Relaxed structures from a DFT study of a free-standing (101) film of 8 cation layers cut from polar orthorhombic (Pca21) ZrO2; polar axis c, bare

They can include metastable forms, forms that only their symmetry keeps from distorting, and reference structures, such as a clean host or a free molecule. Many lattices were held, and may come from another functional. Learned potentials proposed many of the starting structures, and made any amorphous part.

A film (32 O and 16 Zr atoms), relaxed in r2SCAN+rVV10:
48
Lattice="5.0622 0 0 0 7.3253 0 0 0 27.9" pbc="T T F"
O 2.031 1.831 7.015
O 1.631 5.555 7.04
O 4.362 3.025 7.154
Zr 1.109 0.121 7.5
Zr 1.064 3.646 7.57
O 4.228 7.162 7.746
Zr 3.574 1.852 8.713
O 2.619 3.758 9.012
O 2.224 0.024 9.149
O 0.461 1.759 9.153
Zr 3.586 5.667 9.163
O 0.179 4.478 9.338
O 4.595 6.727 10.597
O 2.828 1.973 10.751
Zr 1.443 3.68 10.903
O 2.427 5.549 10.899
Zr 1.219 0.415 10.998
O 0.387 2.133 11.742
O 0.346 4.662 12.433
O 2.407 0.198 12.631
Zr 3.739 5.741 12.587
O 2.713 3.707 12.701
Zr 3.715 1.859 12.86
O 4.898 0.073 13.188
O 4.761 2.695 14.437
Zr 1.353 3.855 14.389
O 2.717 5.679 14.373
O 2.391 1.804 14.585
Zr 1.351 7.279 14.649
O 0.263 5.487 15.145
O 2.426 3.798 16.111
O 0.192 0.697 16.183
Zr 3.707 2.03 16.35
O 2.626 7.225 16.422
Zr 3.695 5.376 16.468
O 4.771 3.644 17.087
Zr 1.253 0.035 18.038
O 2.505 1.907 18.053
O 2.242 5.311 18.239
O 4.626 6.194 18.178
Zr 1.189 3.557 18.662
O 0.046 1.65 18.781
O 2.162 0.038 19.802
Zr 3.64 5.602 19.939
Zr 3.519 1.542 19.977
O 0.043 4.265 20.073
O 2.622 3.377 20.227
O 4.338 7.185 20.885

A film (32 O and 16 Zr atoms), relaxed in r2SCAN+rVV10:
48
Lattice="5.0622 0 0 0 7.3253 0 0 0 27.1" pbc="T T F"
O 4.797 3.007 7.01
O 2.592 5.914 6.982
O 0.146 5.801 7.183
Zr 1.405 0.178 7.415
Zr 1.31 4.123 7.449
O 2.229 2.1 7.527
O 4.66 0.587 8.317
Zr 3.935 2.435 8.771
Zr 3.911 5.928 8.751
O 2.649 4.231 9.082
O 0.139 4.157 9.207
O 2.13 7.11 9.197
O 2.646 2.083 10.585
O 4.622 6.523 10.625
O 0.119 1.974 10.724
Zr 1.409 3.797 10.899
Zr 1.367 0.31 11.053
O 2.085 5.639 11.487
O 4.61 4.119 11.942
Zr 3.916 2.151 12.428
Zr 3.921 5.934 12.546
O 2.645 0.466 12.736
O 0.112 0.338 12.845
O 2.085 3.224 12.817
O 4.617 2.712 14.281
O 2.645 5.598 14.252
O 0.115 5.47 14.361
Zr 1.391 0.003 14.549
Zr 1.385 3.785 14.671
O 2.082 1.817 15.152
O 4.616 0.298 15.608
Zr 3.9 5.627 16.043
Zr 3.941 2.139 16.2
O 2.652 3.962 16.372
O 0.116 3.852 16.514
O 2.092 6.739 16.472
O 2.671 1.778 17.89
O 4.663 6.153 17.899
O 0.119 1.705 18.017
Zr 1.381 0.008 18.345
Zr 1.406 3.5 18.328
O 2.131 5.348 18.778
O 4.757 3.836 19.568
Zr 3.842 1.812 19.651
Zr 3.938 5.759 19.68
O 2.678 0.134 19.914
O 0.061 0.021 20.118
O 2.265 2.926 20.088
